Relaxed structures from a DFT study of these cases:
- MoCl5 adsorbed on a full inhibitor layer of (dimethylamino)trimethylsilane (bound by SiMe3(NMe2) + H* → SiC3H9* + C2H7N; 3.0 per nm²) on hydroxylated monoclinic ZrO2(-111), with 4.5 bridging OH per nm²
- the reaction O-[C3H9Si]* + MoCl5 → O-MoCl4* + [C3H9Si]Cl at a full inhibitor layer of (dimethylamino)trimethylsilane (bound by SiMe3(NMe2) + H* → SiC3H9* + C2H7N; 3.0 per nm²) on hydroxylated monoclinic ZrO2(-111), with 4.5 bridging OH per nm²
- the reaction MoCl5 → MoCl4* + Cl* at a full inhibitor layer of (dimethylamino)trimethylsilane (bound by SiMe3(NMe2) + H* → SiC3H9* + C2H7N; 3.0 per nm²) on hydroxylated monoclinic ZrO2(-111), with 4.5 bridging OH per nm²
- the reaction O-H* + MoCl5 → O-MoCl4* + HCl at a full inhibitor layer of (dimethylamino)trimethylsilane (bound by SiMe3(NMe2) + H* → SiC3H9* + C2H7N; 3.0 per nm²) on hydroxylated monoclinic ZrO2(-111), with 4.5 bridging OH per nm²
- MoCl5 adsorbed on a full inhibitor layer of (dimethylamino)trimethylsilane (bound by SiMe3(NMe2) + H* → SiC3H9* + C2H7N; 3.0 per nm²), less one molecule per cell, on hydroxylated monoclinic ZrO2(-111), with 4.5 bridging OH per nm²
- the reaction O-H* + MoCl5 → O-MoCl4* + HCl at a full inhibitor layer of (dimethylamino)trimethylsilane (bound by SiMe3(NMe2) + H* → SiC3H9* + C2H7N; 3.0 per nm²), less one molecule per cell, on hydroxylated monoclinic ZrO2(-111), with 4.5 bridging OH per nm²
- the reaction MoCl5 → MoCl4* + Cl* at a full inhibitor layer of (dimethylamino)trimethylsilane (bound by SiMe3(NMe2) + H* → SiC3H9* + C2H7N; 3.0 per nm²), less one molecule per cell, on hydroxylated monoclinic ZrO2(-111), with 4.5 bridging OH per nm²
- the reaction O-[C3H9Si]* + MoCl5 → O-MoCl4* + [C3H9Si]Cl at a full inhibitor layer of (dimethylamino)trimethylsilane (bound by SiMe3(NMe2) + H* → SiC3H9* + C2H7N; 3.0 per nm²), less one molecule per cell, on hydroxylated monoclinic ZrO2(-111), with 4.5 bridging OH per nm²

They can include metastable forms and reference structures, such as a clean host or a free molecule. Learned potentials proposed many of the starting structures, and made any amorphous part.

A slab (C12Cl5H44MoO78Si4Zr36, net moment 1 μB), relaxed in r2SCAN+rVV10 with the first 45 atoms held:
180
Lattice="11.9703 0 0 -4.9808 11.1149 0 0 0 30" pbc="T T F"
H 0.136 2.003 6.001
H 6.455 5.707 6.001
H 0.808 9.414 6
H 7.439 2.711 6.131
H 1.79 6.416 6.131
H -3.862 10.115 6.135
O -0.314 2.757 6.399
O 6.005 6.461 6.4
O 0.357 10.167 6.4
O 7.946 3.331 6.665
O 2.297 7.037 6.664
O -3.355 10.739 6.665
O 10.665 0.424 7.316
O 5.014 4.129 7.315
O -0.636 7.834 7.316
O 4.149 0.677 7.63
O 8.146 0.699 7.563
Zr 9.684 2.355 7.648
O -1.501 4.382 7.631
O 2.496 4.404 7.561
Zr 4.033 6.059 7.648
O -3.155 8.109 7.562
O 4.819 8.087 7.63
Zr -1.617 9.764 7.648
Zr 3.741 2.632 8.046
Zr -1.91 6.337 8.046
Zr 4.411 10.042 8.046
Zr 6.226 0.108 8.101
Zr 0.575 3.813 8.1
Zr 6.894 7.518 8.101
O 1.751 2.014 8.175
O 8.07 5.719 8.178
O 2.42 9.424 8.178
Zr 0.501 0.4 8.405
Zr 6.821 4.106 8.405
Zr 1.17 7.811 8.405
O 5.89 2.14 8.743
O 0.24 5.845 8.743
O 6.559 9.55 8.743
O -0.659 2.231 9.026
O 5.661 5.936 9.027
O 0.01 9.641 9.027
O 8.57 3.07 9.241
O 2.919 6.775 9.241
O -2.731 10.48 9.241
O 3.797 2.996 9.986
O -1.861 6.713 9.993
O 4.456 10.413 9.992
O 6.672 0.165 10.324
O 1.019 3.892 10.295
O 7.352 7.596 10.315
O 0.245 0.304 10.537
O 6.568 4.019 10.537
O 0.916 7.734 10.543
Zr 5.565 2.033 10.867
Zr -0.109 5.742 10.874
Zr 6.207 9.442 10.852
O 4.266 0.462 11.114
Zr -0.264 2.325 11.116
O -1.411 4.18 11.082
Zr 6.067 6.025 11.123
O 4.92 7.872 11.073
Zr 0.401 9.736 11.185
Zr 8.609 3.524 11.286
Zr 2.963 7.227 11.26
Zr -2.675 10.961 11.252
O 9.742 1.728 11.395
O 4.104 5.436 11.387
O -1.564 9.159 11.402
Zr 8.426 0.175 11.608
Zr 2.778 3.877 11.562
Zr -2.854 7.558 11.597
O 1.805 1.868 11.849
O 8.127 5.551 11.903
O 2.478 9.254 11.902
O 7.295 1.975 12.073
O 1.644 5.687 12.065
O -3.991 9.398 12.103
O 4.564 2.975 12.449
O 5.223 10.36 12.439
O -1.076 6.731 12.464
O -0.223 2.758 13.107
O 6.129 6.472 13.138
O 0.474 10.085 13.272
O 8.89 3.608 13.502
O 3.249 7.279 13.452
O -2.352 11.083 13.457
O 2.455 3.758 13.648
O 8.1 0.023 13.729
O -3.215 7.426 13.705
Zr 1.505 1.787 14.002
Zr 2.236 9.083 14.004
Zr 7.842 5.446 14.066
O 0.269 0.17 14.313
Zr -3.623 9.455 14.267
Zr 4.547 3.313 14.413
O 6.559 3.871 14.421
O 0 5.175 14.381
Zr 2.004 5.669 14.429
Zr 5.211 10.702 14.409
Zr 7.695 2.026 14.524
Zr -1.117 7.012 14.477
O 5.69 1.459 14.565
Zr -1.257 3.562 14.635
Zr 5.074 7.252 14.621
O 0.956 7.554 14.556
O 6.426 8.877 14.558
Zr -0.675 11.047 14.718
O 9.817 1.604 14.834
O -1.62 9.064 14.808
O 4.112 5.349 14.911
O 3.267 1.785 15.118
O 4.013 9.063 15.076
O -2.361 5.419 15.159
O 0.447 2.698 15.609
O 6.706 6.387 15.721
H 0.983 3.452 16.023
H 11.219 0.514 16.254
O 1.749 4.79 16.31
Cl 1.554 10.23 16.315
O 7.768 2.2 16.521
H 5.637 9.92 16.647
O -3.609 9.564 16.673
O -1.114 10.705 16.842
H 6.275 3.563 16.917
H 3.606 6.714 16.936
H -2.704 9.268 16.865
H 4.8 4.58 16.982
H 2.015 7.514 16.978
C 6.026 10.875 17.011
H 2.004 1.442 17.231
H 10.88 2.297 17.224
H 10.07 3.879 17.213
Si 6.677 5.992 17.348
Cl -0.725 7.769 17.26
C 5.774 4.378 17.436
H 9.15 5.521 17.579
C 2.726 6.918 17.556
H 10.277 0.178 17.686
H 8.696 7.202 17.736
C 10.178 2.929 17.757
Si 1.942 5.258 17.885
H 5.325 8.102 17.913
Si -4.347 10.56 17.867
Si 8.476 2.191 18.015
C 8.402 6.184 17.998
C 1.547 1.032 18.13
Mo -0.265 10.01 18.208
H 3.512 10.745 18.218
H 3.497 3.309 18.28
H -0.55 5.452 18.337
C 5.695 7.194 18.392
H 3.043 7.524 18.394
H 0.811 1.762 18.485
H 5.592 4.058 18.456
H -1.331 3.206 18.707
H 4.84 6.689 18.834
C 8.515 0.513 18.851
H 2.317 0.947 18.896
C 2.984 4.056 18.881
C 0.37 5.357 18.904
Cl 5.093 1.001 19.105
H 8.443 6.123 19.087
H 6.338 7.502 19.211
H 7.75 4.264 19.316
C 7.775 3.189 19.436
Cl 1.478 9.132 19.444
H 7.642 0.462 19.501
H 9.39 0.453 19.507
H 0.295 4.475 19.542
H 3.74 4.575 19.476
C 7.216 9.813 19.531
H 2.343 3.521 19.582
H 0.425 6.232 19.558
H 6.136 9.698 19.627
H 7.683 8.857 19.746
H 6.799 2.841 19.765
Cl -1.751 9.528 19.846
H 8.478 2.973 20.251
H -4.415 10.514 20.298

A slab (C12H44O78Si4Zr36), relaxed in r2SCAN+rVV10 with the first 45 atoms held:
174
Lattice="11.9703 0 0 -4.9808 11.1149 0 0 0 27.5" pbc="T T F"
H 0.136 2.003 6.001
H 6.455 5.707 6.001
H 0.808 9.414 6
H 7.439 2.711 6.131
H 1.79 6.416 6.131
H -3.862 10.115 6.135
O -0.314 2.757 6.399
O 6.005 6.461 6.4
O 0.357 10.167 6.4
O 7.946 3.331 6.665
O 2.297 7.037 6.664
O -3.355 10.739 6.665
O 10.665 0.424 7.316
O 5.014 4.129 7.315
O -0.636 7.834 7.316
O 4.149 0.677 7.63
O 8.146 0.699 7.563
Zr 9.684 2.355 7.648
O -1.501 4.382 7.631
O 2.496 4.404 7.561
Zr 4.033 6.059 7.648
O -3.155 8.109 7.562
O 4.819 8.087 7.63
Zr -1.617 9.764 7.647
Zr 3.741 2.632 8.046
Zr -1.91 6.337 8.046
Zr 4.411 10.042 8.046
Zr 6.226 0.108 8.101
Zr 0.575 3.813 8.1
Zr 6.894 7.518 8.101
O 1.751 2.014 8.175
O 8.07 5.719 8.178
O 2.42 9.424 8.178
Zr 0.501 0.4 8.405
Zr 6.821 4.106 8.405
Zr 1.17 7.811 8.405
O 5.89 2.14 8.743
O 0.24 5.845 8.743
O 6.559 9.55 8.743
O -0.659 2.231 9.026
O 5.661 5.936 9.027
O 0.01 9.641 9.027
O 8.57 3.07 9.241
O 2.919 6.775 9.241
O -2.731 10.48 9.241
O 3.798 3.038 9.981
O -1.861 6.714 9.988
O 4.47 10.433 9.996
O 6.684 0.175 10.31
O 1.026 3.888 10.3
O 7.355 7.605 10.315
O 0.247 0.31 10.544
O 6.566 4.024 10.538
O 0.917 7.737 10.542
Zr -0.096 5.733 10.849
Zr 5.558 2.033 10.851
Zr 6.218 9.442 10.861
O 4.248 0.47 11.017
O 4.908 7.88 11.014
Zr -0.26 2.324 11.135
O -1.404 4.164 11.057
Zr 6.053 6.035 11.128
Zr 0.395 9.748 11.162
Zr 8.615 3.528 11.276
Zr 2.96 7.258 11.274
Zr -2.676 10.967 11.254
O 9.76 1.717 11.435
O -1.563 9.143 11.409
O 4.111 5.453 11.451
Zr 8.422 0.163 11.602
Zr 2.772 3.882 11.583
Zr -2.871 7.569 11.593
O 1.811 1.878 11.879
O 8.117 5.553 11.896
O 2.458 9.286 11.912
O 7.299 1.976 12.063
O 1.646 5.703 12.06
O -3.994 9.401 12.123
O 4.538 2.931 12.432
O -1.099 6.643 12.439
O 5.203 10.291 12.477
O -0.168 2.812 13.14
O 6.183 6.656 13.119
O 0.453 10.229 13.181
O -2.293 11.069 13.394
O 8.953 3.601 13.468
O 3.276 7.364 13.461
O 8.121 0.076 13.742
O 2.469 3.796 13.698
O -3.189 7.452 13.709
Zr 1.57 1.76 14.043
Zr 7.869 5.465 14.044
Zr 2.184 9.2 14.05
O 0.25 0.208 14.191
O 6.57 3.896 14.229
Zr -3.516 9.513 14.325
Zr 7.71 2.064 14.441
Zr 4.581 3.344 14.374
Zr 2.083 5.785 14.407
Zr -1.087 6.959 14.401
O 0.927 7.606 14.409
Zr 5.264 10.725 14.424
Zr -1.234 3.549 14.637
O 0.095 5.16 14.585
Zr 5.103 7.316 14.629
O 5.747 1.478 14.665
Zr -0.656 11.018 14.736
O 4.188 5.395 14.831
O -1.478 8.932 14.839
O 9.874 1.598 14.925
O 6.537 8.962 14.859
O 3.345 1.835 15.086
O -2.354 5.383 15.132
O 4.006 9.122 15.094
O 0.469 2.657 15.725
O 6.703 6.245 15.688
O 1.006 10.04 15.778
O -2.703 10.734 15.968
H 1.001 3.303 16.206
H 0.712 9.267 16.273
O 7.851 2.545 16.394
O 2.081 5.927 16.427
H 5.81 3.453 16.912
H -0.724 7.514 16.913
H 4.295 4.453 17.008
H -1.045 5.757 17.014
H 2.905 10.733 17.13
Si 6.281 5.877 17.249
H 4.178 7.257 17.247
H 4.665 10.947 17.168
H -0.2 0.701 17.317
C 5.301 4.291 17.403
H -1.154 2.675 17.504
C -0.539 6.595 17.491
H 5.592 8.264 17.628
H 6.804 10.073 17.642
Si -2.894 10.993 17.58
C 8.711 0.092 17.669
H 2.518 2.342 17.665
Si 8.441 1.939 17.798
H 8.563 5.214 17.814
Si 1.287 6.304 17.799
C 5.148 7.275 17.759
H 2.199 8.64 17.835
H 4.004 1.43 17.855
C -4.721 11.032 17.923
C 2.942 1.449 18.121
H -2.524 8.63 18.237
C 10.046 2.785 18.272
C 7.828 5.877 18.271
H 8.261 6.88 18.297
H -1.047 6.771 18.444
H -1.025 9.549 18.358
H 9.913 3.847 18.487
H 5.189 4.001 18.451
C -2.104 9.593 18.533
C 1.905 7.896 18.58
H 0.917 4.002 18.669
H 3.784 10.747 18.661
H 4.902 7.167 18.819
H 0.012 0.105 18.97
H 6.265 1.728 18.993
C 1.445 4.895 19.014
H 2.879 1.557 19.208
C 7.235 2.182 19.209
H 10.454 2.324 19.178
H 2.493 4.624 19.167
H 2.762 7.754 19.238
H 1.102 8.336 19.18
H 7.66 5.554 19.301
H 7.07 3.233 19.447
H -2.258 9.71 19.61
H 1.022 5.164 19.986
H 7.634 1.698 20.105

A slab (C12H44O78Si4Zr36), relaxed in r2SCAN+rVV10 with the first 45 atoms held:
174
Lattice="11.9703 0 0 -4.9808 11.1149 0 0 0 27.5" pbc="T T F"
H 0.136 2.003 6.001
H 6.455 5.707 6.001
H 0.808 9.414 6
H 7.439 2.711 6.131
H 1.79 6.416 6.131
H -3.862 10.115 6.135
O -0.314 2.757 6.399
O 6.005 6.461 6.4
O 0.357 10.167 6.4
O 7.946 3.331 6.665
O 2.297 7.037 6.664
O -3.355 10.739 6.665
O 10.665 0.424 7.316
O 5.014 4.129 7.315
O -0.636 7.834 7.316
O 4.149 0.677 7.63
O 8.146 0.699 7.563
Zr 9.684 2.355 7.648
O -1.501 4.382 7.631
O 2.496 4.404 7.561
Zr 4.033 6.059 7.648
O -3.155 8.109 7.562
O 4.819 8.087 7.63
Zr -1.617 9.764 7.647
Zr 3.741 2.632 8.046
Zr -1.91 6.337 8.046
Zr 4.411 10.042 8.046
Zr 6.226 0.108 8.101
Zr 0.575 3.813 8.1
Zr 6.894 7.518 8.101
O 1.751 2.014 8.175
O 8.07 5.719 8.178
O 2.42 9.424 8.178
Zr 0.501 0.4 8.405
Zr 6.821 4.106 8.405
Zr 1.17 7.811 8.405
O 5.89 2.14 8.743
O 0.24 5.845 8.743
O 6.559 9.55 8.743
O -0.659 2.231 9.026
O 5.661 5.936 9.027
O 0.01 9.641 9.027
O 8.57 3.07 9.241
O 2.919 6.775 9.241
O -2.731 10.48 9.241
O 3.792 3.016 9.988
O -1.862 6.726 9.994
O 4.47 10.429 9.988
O 6.678 0.178 10.304
O 1.027 3.884 10.303
O 7.351 7.589 10.311
O 0.252 0.315 10.541
O 6.57 4.024 10.538
O 0.915 7.728 10.54
Zr 5.551 2.029 10.855
Zr -0.108 5.74 10.861
Zr 6.23 9.438 10.863
O 4.248 0.468 11.072
Zr -0.255 2.321 11.121
O -1.405 4.17 11.053
Zr 6.059 6.033 11.127
O 4.918 7.879 11.055
Zr 0.408 9.736 11.138
Zr 8.616 3.537 11.27
Zr 2.963 7.244 11.266
Zr -2.685 10.936 11.279
O 9.757 1.733 11.421
O 4.099 5.446 11.408
O -1.551 9.14 11.419
Zr 8.434 0.165 11.583
Zr 2.775 3.882 11.589
Zr -2.875 7.578 11.618
O 1.823 1.854 11.896
O 8.123 5.565 11.904
O 2.478 9.273 11.89
O 7.299 1.978 12.065
O 1.643 5.692 12.066
O -4.001 9.391 12.083
O 4.569 2.994 12.439
O -1.111 6.642 12.469
O 5.226 10.349 12.459
O -0.16 2.828 13.116
O 6.146 6.521 13.14
O 0.465 10.191 13.148
O 8.917 3.616 13.457
O 3.292 7.315 13.46
O -2.363 11.031 13.502
O 8.136 0.055 13.703
O 2.47 3.772 13.714
O -3.178 7.475 13.757
Zr 1.55 1.765 14.037
Zr 2.203 9.167 14.033
Zr 7.859 5.454 14.054
O 0.234 0.224 14.325
O 0.911 7.621 14.326
Zr 7.715 2.015 14.408
Zr 4.572 3.3 14.398
Zr 2.082 5.78 14.412
Zr -1.089 7.012 14.439
Zr 5.24 10.715 14.42
O 5.702 1.47 14.481
O 6.609 3.854 14.484
Zr -3.579 9.492 14.493
Zr -1.235 3.581 14.6
O 0.094 5.201 14.616
Zr 5.082 7.278 14.638
O 6.415 8.91 14.64
Zr -0.565 10.982 14.672
O 9.839 1.67 14.896
O 4.188 5.326 14.889
O -1.463 9.033 14.931
O -2.354 5.382 15.141
O 3.976 9.106 15.101
O 3.304 1.755 15.15
O 0.434 2.704 15.702
O 6.737 6.31 15.683
O 1.177 10.132 15.699
H 1.675 10.864 16.107
H 0.965 3.332 16.205
O 7.609 1.576 16.396
O 2.134 6.092 16.4
O -3.531 9.933 16.456
H -0.422 7.916 16.755
H -1.003 6.198 16.88
H 10.632 0.264 16.998
H 4.306 10.176 17.028
H 3.988 0.722 17.172
H 6.307 3.561 17.225
H 4.731 4.4 17.314
Si 6.557 6.048 17.309
C -0.429 6.998 17.359
H 4.425 7.366 17.379
H -0.578 10.103 17.426
H 0.693 1.538 17.536
H 10.014 3.289 17.485
C 4.751 11.041 17.528
H 5.86 8.399 17.582
C 5.765 4.397 17.677
H 8.913 5.477 17.698
Si 8.491 1.316 17.751
Si 1.324 6.483 17.76
H 8.625 7.207 17.773
C 5.422 7.43 17.836
C -1.18 10.942 17.782
H 2.33 8.733 17.916
Si -3.011 10.533 17.886
C 8.229 6.236 18.073
C 9.432 2.837 18.297
H -0.982 7.248 18.266
C 1.053 0.968 18.392
H 0.716 4.162 18.45
H 5.097 10.683 18.502
C 2.071 7.954 18.639
H 8.767 3.603 18.698
H 4.184 0.08 18.775
H 5.732 4.221 18.757
C 1.282 4.991 18.887
H 5.243 7.421 18.915
H 1.807 11.013 18.861
H 0.195 0.727 19.022
H 1.715 1.613 18.978
C 7.311 0.824 19.112
H 10.149 2.574 19.079
H 2.293 4.628 19.091
H 8.219 6.193 19.165
H 2.961 7.718 19.221
H 6.556 1.599 19.267
H 1.329 8.376 19.324
H -2.518 8.519 19.324
C -3.224 9.349 19.32
H 7.736 8.934 19.362
H 0.813 5.228 19.846
H 7.832 0.663 20.06
H -3.067 9.92 20.241

A slab (C12Cl4H43MoO78Si4Zr36, net moment 1 μB), relaxed in r2SCAN+rVV10 with the first 45 atoms held:
178
Lattice="11.9703 0 0 -4.9808 11.1149 0 0 0 30" pbc="T T F"
H 0.136 2.003 6.001
H 6.455 5.707 6.001
H 0.808 9.414 6
H 7.439 2.711 6.131
H 1.79 6.416 6.131
H -3.862 10.115 6.135
O -0.314 2.757 6.399
O 6.005 6.461 6.4
O 0.357 10.167 6.4
O 7.946 3.331 6.665
O 2.297 7.037 6.664
O -3.355 10.739 6.665
O 10.665 0.424 7.316
O 5.014 4.129 7.315
O -0.636 7.834 7.316
O 4.149 0.677 7.63
O 8.146 0.699 7.563
Zr 9.684 2.355 7.648
O -1.501 4.382 7.631
O 2.496 4.404 7.561
Zr 4.033 6.059 7.648
O -3.155 8.109 7.562
O 4.819 8.087 7.63
Zr -1.617 9.764 7.648
Zr 3.741 2.632 8.046
Zr -1.91 6.337 8.046
Zr 4.411 10.042 8.046
Zr 6.226 0.108 8.101
Zr 0.575 3.813 8.1
Zr 6.894 7.518 8.101
O 1.751 2.014 8.175
O 8.07 5.719 8.178
O 2.42 9.424 8.178
Zr 0.501 0.4 8.405
Zr 6.821 4.106 8.405
Zr 1.17 7.811 8.405
O 5.89 2.14 8.743
O 0.24 5.845 8.743
O 6.559 9.55 8.743
O -0.659 2.231 9.026
O 5.661 5.936 9.027
O 0.01 9.641 9.027
O 8.57 3.07 9.241
O 2.919 6.775 9.241
O -2.731 10.48 9.241
O 3.797 3.015 9.989
O -1.86 6.729 9.987
O 4.466 10.445 9.987
O 6.681 0.182 10.305
O 1.029 3.88 10.311
O 7.346 7.589 10.301
O 0.249 0.323 10.538
O 6.566 4.024 10.538
O 0.916 7.729 10.542
Zr 5.556 2.023 10.854
Zr -0.107 5.741 10.859
Zr 6.225 9.444 10.857
O 4.246 0.459 11.047
O 4.912 7.882 11.036
Zr -0.26 2.326 11.137
O -1.401 4.167 11.059
Zr 6.056 6.036 11.129
Zr 0.409 9.741 11.141
Zr 8.609 3.544 11.266
Zr 2.966 7.252 11.258
Zr -2.683 10.925 11.271
O 9.76 1.746 11.434
O 4.102 5.438 11.417
O -1.538 9.133 11.434
Zr 8.431 0.176 11.597
Zr 2.785 3.872 11.587
Zr -2.886 7.582 11.601
O 1.824 1.838 11.891
O 8.114 5.576 11.893
O 2.481 9.287 11.881
O 7.304 1.986 12.064
O 1.651 5.688 12.066
O -4.003 9.395 12.057
O -1.144 6.611 12.448
O 4.556 2.926 12.454
O 5.226 10.364 12.452
O 6.14 6.556 13.133
O 0.496 10.277 13.149
O -0.122 2.838 13.168
O 3.308 7.328 13.428
O 8.935 3.654 13.453
O -2.346 11.012 13.495
O 8.129 0.072 13.734
O 2.471 3.755 13.701
O -3.175 7.498 13.738
Zr 1.602 1.733 14.002
Zr 7.849 5.492 14.045
Zr 2.219 9.162 14.02
O 0.876 7.635 14.127
O 6.583 3.891 14.313
Zr 2.076 5.793 14.345
O 0.27 0.22 14.368
Zr 7.744 2.075 14.432
Zr 4.584 3.305 14.406
Zr -1.086 7.034 14.404
Zr 5.251 10.72 14.409
Zr -3.587 9.481 14.525
Zr -1.271 3.617 14.593
O 0.113 5.228 14.618
Zr 5.06 7.285 14.643
O 6.407 8.901 14.599
O 5.775 1.486 14.703
Zr -0.541 10.984 14.689
O 9.886 1.661 14.797
O 4.164 5.305 14.849
O -1.459 9.041 14.959
O 3.334 1.717 15.11
O -2.345 5.425 15.118
O 3.983 9.113 15.089
O 6.705 6.304 15.678
O 1.143 10.003 15.708
O 2.311 6.593 16.217
Cl 0.527 2.761 16.259
H 1.651 10.527 16.337
O 7.918 2.358 16.419
O -3.63 9.746 16.504
H 3.982 10.516 16.763
H -0.645 7.71 16.942
H 10.453 0.39 17.009
H -0.638 5.903 16.953
H 6.018 3.584 17.087
H 3.617 0.732 17.207
H 4.513 4.559 17.243
Si 6.538 5.988 17.302
H -0.756 10.142 17.255
C 9.474 0.112 17.419
H 4.599 7.534 17.443
C -0.286 6.806 17.457
C 5.543 4.437 17.586
H 8.703 4.926 17.614
Si 1.571 6.84 17.638
H 8.843 6.678 17.666
H 6.124 8.401 17.706
Si 8.459 1.65 17.797
C -1.366 10.901 17.761
C 5.586 7.473 17.923
C 8.24 5.834 17.999
Si -3.097 10.212 17.985
H 6.261 0.55 18.212
H 1.34 9.222 18.225
H 0.531 1.218 18.276
H 10.341 3.236 18.256
H 1.747 4.463 18.311
H 3.046 8.772 18.257
H 4.691 10.677 18.343
H -0.765 6.814 18.438
C 2.04 8.43 18.499
H 5.508 4.193 18.651
H -0.882 11.099 18.719
C 0.755 0.313 18.836
C 6.978 1.124 18.806
C 9.556 2.742 18.836
C 2.006 5.403 18.801
H 3.068 5.441 19.05
H 5.388 7.431 18.998
H -2.208 8.088 19.011
H 8.263 5.802 19.09
H 6.802 10.937 19.091
H 6.437 1.992 19.191
C -2.963 8.836 19.241
H 9.006 3.509 19.382
H 8.058 8.323 19.402
H 10.067 2.117 19.575
H 1.984 8.305 19.584
H 7.269 0.506 19.659
H 1.375 5.607 19.676
H 1.227 0.602 19.779
Cl 3.469 2.576 19.823
H -2.683 9.303 20.19
O 0.336 3.512 20.658
Mo 1.932 3.742 21.041
Cl 2.475 5.651 22.173
Cl 2.147 2.391 22.852

A slab (C12H44O78Si4Zr36), relaxed in r2SCAN+rVV10 with the first 45 atoms held:
174
Lattice="11.9703 0 0 -4.9808 11.1149 0 0 0 27.5" pbc="T T F"
H 0.136 2.003 6.001
H 6.455 5.707 6.001
H 0.808 9.414 6
H 7.439 2.711 6.131
H 1.79 6.416 6.131
H -3.862 10.115 6.135
O -0.314 2.757 6.399
O 6.005 6.461 6.4
O 0.357 10.167 6.4
O 7.946 3.331 6.665
O 2.297 7.037 6.664
O -3.355 10.739 6.665
O 10.665 0.424 7.316
O 5.014 4.129 7.315
O -0.636 7.834 7.316
O 4.149 0.677 7.63
O 8.146 0.699 7.563
Zr 9.684 2.355 7.648
O -1.501 4.382 7.631
O 2.496 4.404 7.561
Zr 4.033 6.059 7.648
O -3.155 8.109 7.562
O 4.819 8.087 7.63
Zr -1.617 9.764 7.647
Zr 3.741 2.632 8.046
Zr -1.91 6.337 8.046
Zr 4.411 10.042 8.046
Zr 6.226 0.108 8.101
Zr 0.575 3.813 8.1
Zr 6.894 7.518 8.101
O 1.751 2.014 8.175
O 8.07 5.719 8.178
O 2.42 9.424 8.178
Zr 0.501 0.4 8.405
Zr 6.821 4.106 8.405
Zr 1.17 7.811 8.405
O 5.89 2.14 8.743
O 0.24 5.845 8.743
O 6.559 9.55 8.743
O -0.659 2.231 9.026
O 5.661 5.936 9.027
O 0.01 9.641 9.027
O 8.57 3.07 9.241
O 2.919 6.775 9.241
O -2.731 10.48 9.241
O 3.79 3.026 9.983
O -1.865 6.71 9.991
O 4.474 10.428 9.991
O 6.68 0.174 10.31
O 1.023 3.887 10.298
O 7.354 7.598 10.32
O 0.25 0.312 10.546
O 6.571 4.027 10.534
O 0.912 7.731 10.541
Zr 5.553 2.036 10.85
Zr -0.098 5.733 10.851
Zr 6.224 9.438 10.862
O 4.913 7.878 11.035
O 4.251 0.474 11.05
Zr -0.256 2.324 11.136
O -1.405 4.163 11.057
Zr 6.051 6.036 11.132
Zr 0.396 9.737 11.157
Zr 8.619 3.532 11.275
Zr 2.957 7.252 11.279
Zr -2.68 10.964 11.259
O 9.764 1.719 11.442
O 4.102 5.46 11.425
O -1.571 9.141 11.398
Zr 8.426 0.155 11.582
Zr 2.768 3.892 11.588
Zr -2.873 7.568 11.602
O 1.816 1.88 11.889
O 8.109 5.548 11.912
O 2.46 9.275 11.91
O 7.304 1.982 12.062
O 1.642 5.698 12.057
O -4.001 9.399 12.124
O 4.576 3.02 12.411
O -1.108 6.636 12.449
O 5.205 10.292 12.465
O -0.151 2.849 13.135
O 6.158 6.587 13.151
O 0.419 10.148 13.173
O -2.324 11.064 13.405
O 8.937 3.6 13.478
O 3.28 7.33 13.479
O 8.128 0.053 13.696
O 2.476 3.791 13.708
O -3.195 7.458 13.718
Zr 1.569 1.765 14.056
Zr 7.868 5.458 14.066
Zr 2.167 9.176 14.056
O 0.215 0.221 14.178
Zr -3.542 9.52 14.346
O 5.69 1.455 14.413
Zr 7.688 1.999 14.398
Zr 4.588 3.322 14.365
Zr -1.089 6.976 14.407
O 0.906 7.608 14.373
Zr 5.24 10.722 14.41
O 6.621 3.859 14.483
Zr 2.083 5.778 14.452
Zr -1.231 3.565 14.627
O 0.101 5.168 14.615
Zr 5.089 7.293 14.661
Zr -0.647 10.999 14.707
O 6.503 8.971 14.838
O 4.212 5.363 14.885
O -1.501 8.95 14.88
O 9.822 1.635 14.96
O 3.359 1.815 15.08
O 3.993 9.124 15.09
O -2.355 5.394 15.153
O 0.413 2.619 15.733
O 6.763 6.316 15.712
O 1.097 10.176 15.733
O -2.854 10.765 16.001
H 1.609 10.932 16.089
H 0.172 1.878 16.3
O 7.494 1.517 16.375
O 2.152 6.113 16.417
H -0.846 6.878 17.139
H 5.293 11.057 17.126
H 6.317 3.521 17.168
H 4.71 4.295 17.182
H 4.182 7.144 17.232
Si 6.44 6.026 17.31
H -0.654 5.13 17.39
H 3.832 10.079 17.38
H 4.435 1.267 17.568
H 10.377 2.748 17.572
H 8.934 3.771 17.64
C 5.722 4.329 17.599
H 5.481 8.321 17.566
Si -2.578 10.896 17.617
H 2.953 2.212 17.65
C 5.141 7.297 17.746
H 1.604 8.804 17.716
H -0.657 9.346 17.728
C 4.397 10.937 17.748
Si 8.319 1.365 17.777
H 8.866 6.014 17.803
C -0.382 6.114 17.773
Si 1.47 6.342 17.882
C 3.43 1.297 18.004
H -2.158 8.481 18.022
C 9.402 2.873 18.054
C -1.628 9.412 18.223
H 0.227 0.809 18.334
C 7.964 6.328 18.331
H 7.138 10.16 18.369
C 1.789 8.075 18.51
H 8.063 7.394 18.553
C -4.185 11.018 18.563
H 5.626 4.134 18.672
H 4.761 10.692 18.75
H 1.87 4.065 18.77
H -0.847 6.235 18.756
H 4.899 7.223 18.811
H 2.807 8.22 18.871
H 6.505 0.244 19.02
H 3.563 1.369 19.088
H 9.597 3.072 19.111
C 2.136 5.077 19.086
C 7.105 1.145 19.181
H 3.225 5.123 19.156
H 6.418 1.987 19.273
H 7.928 5.794 19.284
H 1.108 8.304 19.335
H -1.451 9.471 19.301
H -3.977 11.039 19.637
H 7.627 1.025 20.134
H 1.729 5.233 20.088
